Relaxed structures from a DFT study of a regular Hf-O bond near the interface of amorphous HfO2 on monolayer WSe2

They can include metastable forms and reference structures, such as a clean host or a free molecule. Learned potentials proposed many of the starting structures, and made any amorphous part.

A reaction's end (H10Hf50O105Se32W16), relaxed in r2SCAN+rVV10:
213
Lattice="13.1978 0 0 0 11.4296 0 0 0 20.1295" pbc="T T T"
Se 8.716 0.71 1.51
Se 12.016 0.715 1.544
Se 7.026 3.558 1.515
Se 10.378 3.561 1.518
Se 5.339 6.415 1.54
Se 8.702 6.438 1.507
Se 7.061 9.3 1.529
Se 10.372 9.289 1.539
Se 2.079 0.7 1.586
Se 5.372 0.729 1.569
Se 3.71 3.533 1.588
Se 0.452 3.57 1.557
Se 2.08 6.429 1.585
Se 12.026 6.41 1.567
Se 0.446 9.272 1.562
Se 3.7 9.315 1.582
W 5.394 2.632 3.228
W 8.707 2.622 3.168
W 11.997 2.621 3.213
W 0.439 5.464 3.245
W 3.712 5.456 3.226
W 7.045 5.474 3.162
W 10.351 5.466 3.185
W 2.088 8.334 3.247
W 8.706 8.341 3.183
W 11.997 8.32 3.224
W 5.384 8.353 3.176
W 0.445 11.175 3.236
W 7.063 11.206 3.189
W 10.355 11.197 3.202
W 2.07 2.598 3.252
W 3.736 11.195 3.253
Se 8.702 0.732 4.849
Se 7.081 3.59 4.838
Se 5.393 6.436 4.809
Se 8.689 6.423 4.827
Se 7.049 9.289 4.844
Se 2.081 0.694 4.928
Se 5.431 0.73 4.899
Se 11.999 0.723 4.867
Se 0.421 3.566 4.913
Se 3.722 3.56 4.895
Se 10.33 3.574 4.858
Se 2.077 6.426 4.901
Se 11.97 6.415 4.897
Se 0.433 9.274 4.914
Se 3.763 9.276 4.893
Se 10.338 9.288 4.873
H 5.736 6.635 7.022
O 5.422 3.355 7.277
H 2.668 5.398 7.335
H 8.484 7.007 7.317
O 10.546 0.274 7.42
H 9.992 10.916 7.407
H 11.491 11.349 7.607
H 0.228 0.293 7.747
O 3.435 5.877 7.678
O 0.881 2.05 7.812
O 11.015 2.823 7.852
O 6.016 6.294 7.886
O 3.18 9.215 7.928
O 12.96 10.879 7.916
O 8.368 7.676 8.007
Hf 5.9 1.627 8.097
O 3.977 0.888 8.26
O 7.911 1.171 8.372
O 0.091 5.123 8.369
O 1.01 7.759 8.53
Hf 12.729 3.299 8.663
Hf 4.973 4.633 8.733
Hf 2.99 7.509 8.949
O 11.834 8.593 8.907
Hf 9.883 1.759 9.017
O 10.664 6.292 8.967
O 5.954 11.067 9.011
Hf 2.354 1.812 9.079
O 3.218 3.657 9.266
Hf 0.442 9.612 9.335
Hf 4.019 10.373 9.277
Hf 9.946 8.15 9.384
Hf 12.725 6.658 9.521
Hf 6.786 7.415 9.489
O 5.039 8.442 9.468
O 8.921 3.556 9.619
O 5.865 2.816 9.707
O 1.979 11.264 9.656
O 9.796 11.021 9.775
O 8.05 9.082 9.906
Hf 7.745 11.108 9.923
O 6.432 5.429 10.139
O 3.955 5.978 10.218
O 11.47 1.465 10.292
O 0.892 2.886 10.284
O 11.693 3.962 10.424
O 2.357 8.98 10.406
Hf 9.998 5.096 10.565
O 1.482 6.246 10.635
O 8.819 6.924 10.766
Hf 7.386 3.197 11.008
Hf 2.301 4.448 10.986
O 12.991 10.779 11.004
O 8.357 1.319 11.067
O 3.047 1.652 11.134
O 13.139 8.219 11.06
O 11.536 6.276 11.337
O 10.44 8.965 11.266
O 4.249 10.663 11.393
Hf 11.04 11.152 11.428
O 6.399 7.731 11.644
O 7.052 10.405 11.738
Hf 1.727 11.292 11.782
Hf 12.616 2.744 11.851
Hf 5.197 5.983 11.863
Hf 1.736 7.846 12.02
O 8.917 4.267 12.096
Hf 8.419 8.65 12.119
O 6.309 1.856 12.299
O 0.88 4.267 12.431
O 3.746 4.577 12.371
O 3.772 7.764 12.449
Hf 4.424 1.203 12.47
O 6.381 4.399 12.456
Hf 5.249 9.295 12.594
O 0.77 1.361 12.746
Hf 11.696 7.74 12.65
O 11.272 1.296 12.78
O 9.369 10.675 12.922
O 1.405 9.648 13.012
Hf 7.644 0.473 13.156
O 2.953 0.191 13.425
O 11.819 3.755 13.428
O 0.47 7.19 13.501
O 9.76 8.071 13.563
O 11.895 9.643 13.572
O 5.6 11.246 13.628
O 8.538 2.228 13.797
O 7.12 8.895 13.751
Hf 7.846 4.22 13.893
O 3.756 2.477 13.995
O 5.196 6.256 14.015
O 8.003 6.221 14.064
Hf 0.098 5.125 14.197
O 11.492 6.257 14.156
Hf 10.523 2.426 14.281
Hf 1.932 1.622 14.506
Hf 4.256 4.371 14.459
O 2.604 5.586 14.579
O 4.722 8.97 14.62
Hf 0.419 9.605 14.835
Hf 10.241 10.032 14.839
O 0.751 3.22 14.913
O 6.235 3.894 15.062
O 9.601 4.255 15.13
Hf 6.611 7.47 15.083
O 7.7 11.28 15.132
Hf 9.78 6.481 15.165
Hf 3.403 7.297 15.237
O 10.187 0.67 15.323
O 1.285 11.312 15.432
Hf 5.614 10.683 15.568
O 1.869 8.54 15.734
O 12.017 10.355 15.931
O 10.209 8.323 15.977
O 11.514 2.587 16.115
O 13.104 5.226 16.241
O 7.944 6.813 16.424
O 5.12 7.026 16.355
O 2.332 2.084 16.513
O 4.214 4.005 16.545
O 6.062 1.11 16.619
O 6.619 9.27 16.592
O 4.006 11.041 16.818
Hf 8.336 0.74 16.921
O 8.133 2.822 16.863
Hf 0.222 3.24 16.941
Hf 11.422 0.54 17.138
Hf 6.202 3.379 17.051
O 10.182 5.797 17.109
O 2.868 6.615 17.061
O 12.714 7.957 17.132
O 9.683 10.552 17.119
Hf 10.08 3.691 17.277
Hf 1.96 0.148 17.432
O 0.105 1.178 17.6
Hf 1.563 7.983 17.847
Hf 10.822 8.811 17.865
O 9.975 1.64 17.997
O 6.442 5.12 18.023
Hf 3.218 3.116 18.114
Hf 12.317 6.075 18.08
O 11.867 4.03 18.228
Hf 4.697 6.47 18.202
Hf 8.165 6.404 18.316
O 1.382 9.943 18.315
Hf 5.096 0.494 18.41
O 1.413 3.744 18.417
O 7.329 0.001 18.502
O 5.24 2.572 18.648
O 8.821 8.355 18.59
Hf 7.04 9.386 18.55
O 11.778 10.487 18.678
O 3.132 1.117 18.805
O 8.973 4.532 18.929
O 6.419 7.458 18.889
O 3.56 8.069 18.905
H 12.731 10.366 18.864
O 0.803 6.57 18.979
O 3.595 4.991 19.138
O 11.094 7.275 19.075
H 2.671 5.304 19.239
H 4.042 8.899 19.151
O 5.244 10.093 19.173
H 8.426 3.951 19.476

A reaction's end (H10Hf50O105Se32W16), relaxed in r2SCAN+rVV10:
213
Lattice="13.1978 0 0 0 11.4296 0 0 0 20.1295" pbc="T T T"
Se 8.642 0.665 1.507
Se 6.951 3.522 1.504
Se 10.307 3.516 1.522
Se 5.267 6.378 1.533
Se 8.632 6.397 1.508
Se 10.299 9.247 1.54
Se 6.99 9.255 1.526
Se 1.993 0.655 1.583
Se 5.29 0.69 1.56
Se 11.936 0.671 1.553
Se 0.365 3.524 1.56
Se 3.625 3.493 1.577
Se 2.001 6.386 1.583
Se 11.948 6.366 1.57
Se 0.366 9.232 1.565
Se 3.622 9.276 1.578
W 1.988 2.554 3.246
W 5.315 2.595 3.214
W 8.629 2.581 3.16
W 11.915 2.571 3.225
W 0.362 5.42 3.244
W 3.637 5.417 3.217
W 6.968 5.435 3.156
W 10.275 5.42 3.189
W 2.01 8.292 3.244
W 5.308 8.312 3.171
W 8.634 8.301 3.185
W 11.918 8.277 3.227
W 0.361 11.133 3.245
W 10.278 11.15 3.207
W 3.655 11.156 3.249
W 6.98 11.163 3.178
Se 8.616 0.687 4.829
Se 7.003 3.547 4.826
Se 5.316 6.395 4.805
Se 8.612 6.381 4.826
Se 6.971 9.25 4.84
Se 2.002 0.654 4.927
Se 5.354 0.696 4.891
Se 11.909 0.671 4.89
Se 0.344 3.523 4.914
Se 3.639 3.519 4.881
Se 10.246 3.525 4.865
Se 2.003 6.382 4.897
Se 11.894 6.37 4.9
Se 0.356 9.228 4.917
Se 3.686 9.235 4.887
Se 10.262 9.246 4.882
H 5.748 6.665 7.018
O 5.31 3.402 7.224
H 2.671 5.46 7.319
H 8.508 7.005 7.314
O 10.154 0.479 7.437
H 8.384 0.744 7.405
H 10.979 11.398 7.433
H 0.234 0.328 7.653
O 3.438 5.921 7.685
O 0.914 2.113 7.804
O 13.091 10.864 7.835
O 11.064 2.971 7.896
O 6.035 6.313 7.875
O 3.196 9.248 7.946
Hf 5.782 1.676 8.004
O 8.39 7.679 7.999
O 7.903 1.203 8.134
O 3.948 0.9 8.204
O 0.154 5.192 8.412
O 1.043 7.801 8.534
Hf 12.783 3.372 8.671
Hf 4.97 4.674 8.724
O 11.877 8.65 8.925
Hf 10.001 1.773 9.015
O 10.71 6.364 8.963
Hf 3.006 7.539 8.974
O 5.984 11.15 8.985
Hf 2.354 1.841 9.086
O 3.242 3.679 9.282
Hf 9.977 8.226 9.35
Hf 0.493 9.677 9.278
Hf 4.055 10.395 9.279
O 8.916 3.627 9.549
Hf 12.748 6.73 9.541
Hf 6.826 7.42 9.48
O 5.089 8.486 9.461
O 5.897 2.822 9.617
O 2.033 11.298 9.665
O 9.824 11.01 9.847
O 8.064 9.102 9.884
Hf 7.767 11.111 9.917
O 6.463 5.418 10.128
O 4.006 6.01 10.205
O 11.559 1.449 10.279
O 0.926 2.913 10.298
O 11.697 3.954 10.441
O 2.391 9.019 10.428
Hf 10.016 5.119 10.514
O 1.547 6.293 10.634
O 8.831 6.952 10.729
O 8.362 1.403 10.862
Hf 7.404 3.265 10.935
Hf 2.32 4.48 10.991
O 13.053 10.778 10.99
O 3.098 1.672 11.132
O 13.162 8.219 11.094
O 11.56 6.271 11.341
O 10.467 8.951 11.268
O 4.297 10.684 11.389
Hf 11.104 11.133 11.436
O 6.429 7.743 11.635
O 7.101 10.437 11.715
Hf 12.643 2.752 11.849
Hf 1.775 11.297 11.78
Hf 5.225 6.001 11.863
Hf 1.757 7.873 12.033
O 8.926 4.297 12.054
Hf 8.454 8.652 12.106
O 6.369 1.854 12.248
O 0.899 4.3 12.428
O 6.386 4.406 12.446
O 3.764 4.609 12.369
O 3.807 7.781 12.445
Hf 4.472 1.227 12.463
Hf 11.723 7.733 12.649
Hf 5.275 9.303 12.588
O 0.811 1.37 12.741
O 11.298 1.303 12.765
O 9.392 10.691 12.919
O 1.44 9.671 13.026
Hf 7.674 0.477 13.17
O 3.002 0.204 13.423
O 11.854 3.753 13.44
O 0.498 7.219 13.532
O 9.779 8.074 13.56
O 11.915 9.661 13.553
O 5.638 11.26 13.621
O 8.58 2.23 13.746
O 7.146 8.908 13.735
Hf 7.869 4.222 13.858
O 3.793 2.494 13.987
O 5.223 6.27 14.013
O 8.021 6.221 14.055
Hf 0.129 5.136 14.204
O 11.517 6.255 14.16
Hf 10.555 2.428 14.275
Hf 1.967 1.625 14.501
Hf 4.286 4.385 14.457
O 2.629 5.599 14.576
O 4.747 8.984 14.612
Hf 0.442 9.604 14.83
Hf 10.268 10.034 14.831
O 0.79 3.23 14.913
O 6.268 3.891 15.049
O 9.615 4.248 15.115
Hf 6.635 7.484 15.075
O 7.717 11.3 15.13
Hf 9.798 6.479 15.158
Hf 3.424 7.309 15.238
O 10.213 0.671 15.314
O 1.307 11.318 15.426
Hf 5.627 10.695 15.565
O 1.898 8.556 15.743
O 12.039 10.353 15.924
O 10.233 8.323 15.969
O 11.538 2.587 16.113
O 13.129 5.229 16.245
O 7.965 6.825 16.416
O 5.143 7.043 16.351
O 2.361 2.084 16.511
O 4.24 4.015 16.54
O 6.079 1.111 16.623
O 6.639 9.286 16.585
O 4.022 11.044 16.815
Hf 8.356 0.736 16.933
O 8.156 2.815 16.86
Hf 0.246 3.242 16.939
Hf 6.224 3.378 17.04
Hf 11.445 0.541 17.13
O 10.198 5.791 17.096
O 2.888 6.615 17.056
O 12.733 7.96 17.133
O 9.703 10.552 17.108
Hf 10.1 3.689 17.27
Hf 1.978 0.148 17.428
O 0.126 1.179 17.595
Hf 1.583 7.985 17.848
Hf 10.839 8.811 17.858
O 9.997 1.636 17.994
O 6.466 5.12 18.009
Hf 3.24 3.116 18.111
Hf 12.335 6.076 18.078
O 11.885 4.03 18.224
Hf 4.716 6.466 18.194
Hf 8.185 6.405 18.308
O 1.402 9.944 18.318
Hf 5.109 0.495 18.414
O 1.434 3.741 18.417
Hf 7.048 9.383 18.549
O 7.344 11.428 18.509
O 5.259 2.575 18.642
O 8.833 8.36 18.584
O 11.796 10.487 18.672
O 3.147 1.118 18.805
O 8.992 4.532 18.921
O 6.434 7.453 18.884
O 3.58 8.062 18.901
H 12.748 10.366 18.863
O 0.818 6.571 18.977
O 3.616 4.989 19.134
O 11.099 7.271 19.063
H 4.06 8.893 19.15
H 2.693 5.302 19.243
O 5.25 10.089 19.165
H 8.447 3.952 19.47

A reaction's end (H10Hf50O105Se32W16), relaxed in r2SCAN+rVV10:
213
Lattice="13.1978 0 0 0 11.4296 0 0 0 20.1295" pbc="T T T"
Se 8.677 0.695 1.511
Se 6.987 3.54 1.497
Se 10.345 3.536 1.514
Se 5.294 6.409 1.53
Se 8.661 6.434 1.475
Se 11.985 6.404 1.54
Se 7.012 9.302 1.52
Se 10.341 9.287 1.524
Se 2.033 0.682 1.605
Se 5.326 0.712 1.573
Se 11.979 0.694 1.558
Se 0.413 3.547 1.558
Se 3.663 3.517 1.587
Se 2.037 6.418 1.581
Se 0.41 9.269 1.57
Se 3.657 9.31 1.591
W 7.007 5.464 3.137
W 5.355 2.622 3.219
W 8.663 2.606 3.161
W 11.961 2.596 3.219
W 0.391 5.449 3.231
W 3.674 5.442 3.219
W 10.308 5.461 3.157
W 5.344 8.341 3.175
W 8.667 8.34 3.154
W 11.954 8.307 3.213
W 7.024 11.196 3.192
W 10.313 11.182 3.205
W 2.03 2.585 3.261
W 2.046 8.32 3.252
W 0.395 11.161 3.263
W 3.695 11.182 3.268
Se 7.041 3.586 4.819
Se 10.293 3.566 4.831
Se 5.365 6.417 4.801
Se 8.646 6.438 4.781
Se 7.017 9.273 4.836
Se 2.041 0.684 4.941
Se 5.397 0.727 4.902
Se 8.664 0.722 4.859
Se 11.934 0.701 4.904
Se 3.689 3.55 4.897
Se 0.377 3.559 4.913
Se 2.032 6.402 4.892
Se 11.919 6.4 4.88
Se 0.384 9.247 4.917
Se 3.724 9.257 4.907
Se 10.291 9.268 4.865
H 5.791 6.676 7.039
H 9.613 4.715 7.087
O 5.465 3.425 7.267
O 8.697 4.941 7.3
H 2.725 5.627 7.283
H 0.362 0.336 7.538
H 8.553 6.655 7.613
O 3.482 6.052 7.708
O 0.119 10.841 7.717
O 0.934 2.07 7.778
O 10.943 2.548 7.86
O 6.045 6.337 7.91
Hf 5.969 1.713 8.096
H 8.55 4.432 8.129
O 8.43 7.534 8.055
O 2.824 9.373 8.19
O 4.027 0.956 8.276
O 7.975 1.351 8.473
O 13.115 5.016 8.514
Hf 12.691 3.144 8.647
O 1.051 7.655 8.557
Hf 4.981 4.695 8.72
O 11.941 8.606 8.918
O 6.033 11.124 8.937
Hf 2.395 1.873 9.086
O 3.167 3.779 9.141
O 10.712 6.341 9.094
Hf 3.003 7.514 9.124
Hf 0.652 9.637 9.118
Hf 10.013 8.203 9.322
Hf 4.076 10.469 9.284
Hf 9.94 1.989 9.407
O 5.002 8.525 9.357
Hf 6.832 7.454 9.48
O 8.782 3.733 9.648
Hf 12.761 6.674 9.587
O 5.811 2.885 9.711
O 9.876 11.211 9.743
O 8.121 9.17 9.825
O 2.096 11.382 9.796
Hf 7.81 11.201 9.88
O 6.497 5.455 10.174
O 4.075 6.024 10.227
O 11.78 1.316 10.272
O 0.85 2.904 10.251
O 11.304 3.615 10.376
O 1.634 6.227 10.622
O 2.258 9.023 10.626
Hf 9.958 5.171 10.691
O 8.816 7.002 10.784
O 13.065 10.557 10.936
Hf 7.283 3.311 11.043
Hf 2.365 4.348 11.008
O 8.37 1.435 11.104
O 3.178 2.085 11.122
O 13.124 8.014 11.21
O 10.496 8.962 11.226
O 4.27 10.754 11.356
Hf 11.175 11.081 11.361
O 11.61 6.04 11.455
O 6.394 7.821 11.583
O 7.063 10.475 11.681
Hf 12.651 2.632 11.832
Hf 1.713 10.983 11.837
Hf 5.229 6.051 11.904
Hf 1.723 7.73 12.146
Hf 8.452 8.723 12.077
O 8.865 4.292 12.157
O 6.279 1.902 12.312
Hf 4.379 1.275 12.438
O 0.885 4.219 12.398
O 3.764 4.656 12.397
O 6.346 4.44 12.526
O 3.823 7.787 12.454
Hf 5.275 9.351 12.595
O 0.759 1.22 12.672
O 11.249 1.233 12.74
Hf 11.702 7.657 12.684
O 9.368 10.651 12.882
Hf 7.638 0.503 13.127
O 1.369 9.488 13.173
O 2.951 0.149 13.376
O 11.787 3.701 13.36
O 9.737 8.04 13.521
O 0.438 7.101 13.628
O 5.605 11.277 13.615
O 7.142 8.917 13.706
O 11.904 9.532 13.679
O 8.545 2.225 13.824
O 3.681 2.463 14
Hf 7.84 4.202 13.961
Hf 0.041 5.043 14.145
O 7.976 6.207 14.104
O 5.216 6.288 14.071
O 11.443 6.191 14.177
Hf 10.527 2.393 14.258
Hf 4.253 4.348 14.447
Hf 1.868 1.515 14.479
O 2.651 5.595 14.593
O 4.789 8.986 14.621
O 0.691 3.118 14.848
Hf 10.214 10.027 14.798
O 6.213 3.861 15.078
O 9.606 4.248 15.149
Hf 6.63 7.519 15.09
Hf 0.329 9.386 15.076
O 7.706 11.323 15.111
Hf 9.746 6.483 15.17
O 10.229 0.642 15.297
Hf 3.486 7.284 15.269
O 1.205 11.23 15.457
Hf 5.621 10.717 15.557
O 2.064 8.6 15.793
O 10.158 8.338 15.951
O 11.502 2.588 16.107
O 11.918 10.29 16.052
O 13.153 5.176 16.165
O 7.942 6.831 16.447
O 5.184 7.096 16.415
O 2.281 2.069 16.491
O 4.207 3.978 16.543
O 6.062 1.126 16.628
O 6.67 9.331 16.587
O 12.9 8.001 16.822
O 4.003 11.06 16.805
Hf 8.297 0.772 16.93
O 8.119 2.857 16.865
Hf 0.238 3.207 16.909
Hf 11.395 0.572 17.143
Hf 6.186 3.388 17.077
O 10.2 5.829 17.105
O 2.942 6.575 17.087
O 9.598 10.596 17.156
Hf 10.09 3.716 17.267
Hf 1.941 0.135 17.419
O 0.079 1.179 17.611
Hf 1.678 8.001 17.844
Hf 10.796 8.908 17.803
Hf 12.371 6.117 17.907
O 9.955 1.678 17.992
Hf 3.204 3.107 18.101
O 6.442 5.13 18.051
O 11.896 4.091 18.174
Hf 4.732 6.473 18.239
Hf 8.165 6.423 18.333
O 1.379 9.944 18.33
Hf 5.079 0.493 18.414
O 1.411 3.76 18.384
O 7.304 0.051 18.532
Hf 7.085 9.425 18.543
O 8.869 8.365 18.6
O 5.225 2.568 18.661
O 11.719 10.552 18.72
O 3.114 1.115 18.794
O 8.993 4.556 18.924
O 0.799 6.605 18.888
O 11.277 7.411 18.936
O 6.459 7.493 18.904
O 3.602 8.083 18.932
H 12.659 10.433 18.951
O 3.616 4.969 19.143
H 4.109 8.916 19.146
O 5.257 10.08 19.145
H 2.693 5.286 19.233
H 8.461 3.97 19.479

A reaction's end (H10Hf50O105Se32W16), relaxed in r2SCAN+rVV10:
213
Lattice="13.1978 0 0 0 11.4296 0 0 0 20.1295" pbc="T T T"
Se 6.951 3.517 1.536
Se 8.621 6.403 1.537
Se 1.981 0.657 1.606
Se 5.288 0.688 1.587
Se 8.631 0.67 1.551
Se 11.919 0.67 1.588
Se 0.351 3.517 1.578
Se 3.618 3.491 1.595
Se 10.29 3.514 1.561
Se 1.988 6.388 1.591
Se 5.261 6.382 1.553
Se 11.925 6.375 1.576
Se 0.354 9.24 1.586
Se 3.617 9.279 1.598
Se 6.981 9.267 1.564
Se 10.283 9.253 1.57
W 5.305 2.597 3.24
W 8.619 2.579 3.209
W 0.341 5.421 3.25
W 3.627 5.414 3.23
W 6.959 5.434 3.181
W 10.265 5.426 3.215
W 5.294 8.313 3.199
W 8.623 8.302 3.219
W 11.908 8.278 3.247
W 6.974 11.171 3.223
W 10.264 11.152 3.244
W 1.981 2.558 3.268
W 11.905 2.57 3.256
W 2 8.295 3.261
W 0.347 11.136 3.276
W 3.645 11.156 3.27
Se 5.302 6.39 4.822
Se 1.995 0.658 4.948
Se 5.328 0.701 4.909
Se 8.614 0.688 4.898
Se 11.895 0.671 4.933
Se 0.337 3.533 4.93
Se 3.633 3.523 4.909
Se 10.243 3.536 4.899
Se 6.984 3.552 4.86
Se 1.983 6.377 4.898
Se 8.599 6.379 4.855
Se 11.888 6.374 4.918
Se 0.347 9.225 4.935
Se 3.669 9.237 4.919
Se 6.954 9.25 4.872
Se 10.256 9.241 4.911
H 5.827 6.744 7.018
H 2.771 5.77 7.147
O 5.361 3.437 7.294
H 8.481 7.104 7.298
H 6.439 10.388 7.365
H 0.321 0.396 7.518
O 0.868 2.103 7.75
O 3.488 6.166 7.661
O 0.109 10.896 7.713
O 6.122 6.378 7.866
O 10.903 2.426 7.973
O 8.383 7.797 7.967
O 3.878 0.909 8.139
O 2.821 9.432 8.214
O 6.186 10.883 8.159
O 7.805 1.513 8.303
Hf 5.685 1.764 8.252
H 8.087 2.457 8.316
O 12.997 5.056 8.482
O 0.999 7.703 8.516
Hf 12.641 3.175 8.635
Hf 4.942 4.813 8.694
O 11.909 8.688 8.928
O 10.639 6.437 9.005
Hf 2.321 1.9 9.062
O 3.111 3.811 9.059
Hf 2.939 7.57 9.108
Hf 0.63 9.69 9.114
Hf 9.979 8.307 9.308
O 5.023 8.59 9.336
Hf 4.132 10.508 9.273
Hf 6.83 7.533 9.475
Hf 10.039 2.003 9.647
O 8.741 3.727 9.572
Hf 12.706 6.724 9.553
O 5.716 3.17 9.748
O 8.067 9.278 9.826
O 2.119 11.401 9.809
Hf 7.606 11.281 9.9
O 9.771 11.306 9.903
O 5.65 0.653 10.127
O 0.809 2.938 10.217
O 6.478 5.598 10.183
O 4.031 6.08 10.187
O 11.837 1.298 10.375
O 11.257 3.61 10.421
Hf 9.875 5.216 10.551
O 1.585 6.226 10.563
O 2.187 8.983 10.611
O 8.765 7.083 10.696
O 13.08 10.54 10.94
O 8.279 1.535 11.017
Hf 7.231 3.39 11.038
Hf 2.377 4.356 10.97
O 3.181 2.174 11.064
O 13.085 7.992 11.217
O 10.468 8.984 11.227
O 11.506 6.072 11.379
O 4.122 10.563 11.387
Hf 11.194 11.039 11.448
O 6.375 7.895 11.585
O 7.107 10.509 11.721
Hf 1.774 10.937 11.831
Hf 12.71 2.613 11.872
Hf 5.206 6.117 11.883
O 8.806 4.397 12.074
Hf 1.7 7.677 12.119
Hf 8.441 8.78 12.088
Hf 4.513 1.204 12.158
O 0.905 4.226 12.382
O 3.744 4.74 12.357
O 6.333 2.033 12.458
O 3.794 7.779 12.464
O 6.3 4.522 12.556
Hf 5.237 9.334 12.646
O 0.817 1.217 12.651
Hf 11.677 7.626 12.68
O 11.299 1.201 12.806
O 9.387 10.677 12.921
Hf 7.649 0.552 13.159
O 1.403 9.46 13.168
O 3.037 0.205 13.268
O 11.816 3.695 13.37
O 9.734 8.047 13.517
O 0.439 7.067 13.608
O 11.915 9.542 13.622
O 5.617 11.288 13.579
O 7.148 8.93 13.732
O 8.638 2.255 13.761
O 3.775 2.475 13.865
Hf 7.878 4.213 13.924
O 8.001 6.208 14.124
O 5.238 6.34 14.062
Hf 0.068 5.029 14.15
O 11.447 6.169 14.163
Hf 10.576 2.391 14.293
Hf 1.997 1.554 14.408
Hf 4.35 4.316 14.366
O 2.712 5.536 14.602
O 4.772 9.001 14.647
O 0.738 3.11 14.826
Hf 10.257 10.038 14.81
Hf 0.386 9.433 15.019
O 6.295 3.872 15.082
Hf 6.653 7.521 15.103
O 7.707 11.363 15.111
O 9.623 4.242 15.153
Hf 9.767 6.479 15.182
Hf 3.502 7.233 15.271
O 10.201 0.657 15.352
O 1.319 11.231 15.391
Hf 5.646 10.737 15.536
O 2.031 8.53 15.775
O 10.216 8.338 15.945
O 11.987 10.351 15.977
O 11.541 2.579 16.128
O 13.169 5.171 16.168
O 2.345 2.068 16.447
O 5.206 7.089 16.424
O 4.272 3.955 16.502
O 7.975 6.85 16.461
O 6.098 1.124 16.643
O 6.69 9.347 16.583
O 4.046 11.057 16.797
Hf 8.349 0.76 16.946
O 8.167 2.834 16.886
Hf 0.286 3.193 16.883
O 12.856 8.009 16.896
Hf 6.23 3.385 17.075
O 10.224 5.815 17.112
O 2.96 6.56 17.1
Hf 11.436 0.557 17.161
O 9.661 10.568 17.168
Hf 10.123 3.705 17.289
Hf 1.993 0.137 17.372
O 0.134 1.166 17.578
Hf 1.685 7.99 17.838
Hf 10.852 8.863 17.816
Hf 12.391 6.093 17.938
O 10.002 1.663 18.024
Hf 3.255 3.104 18.06
O 6.477 5.127 18.055
O 11.931 4.07 18.187
Hf 4.758 6.471 18.246
Hf 8.193 6.42 18.341
O 1.414 9.946 18.288
Hf 5.114 0.491 18.413
O 1.458 3.75 18.355
O 7.35 0.034 18.544
Hf 7.106 9.415 18.536
O 8.891 8.358 18.613
O 5.261 2.568 18.662
O 11.808 10.506 18.693
O 3.147 1.116 18.768
O 9.024 4.553 18.944
O 0.824 6.595 18.904
O 6.481 7.485 18.92
O 3.615 8.081 18.93
H 12.763 10.381 18.871
O 11.267 7.359 18.976
O 3.655 4.951 19.139
H 4.119 8.914 19.147
H 2.729 5.26 19.22
O 5.286 10.079 19.157
H 8.485 3.964 19.489
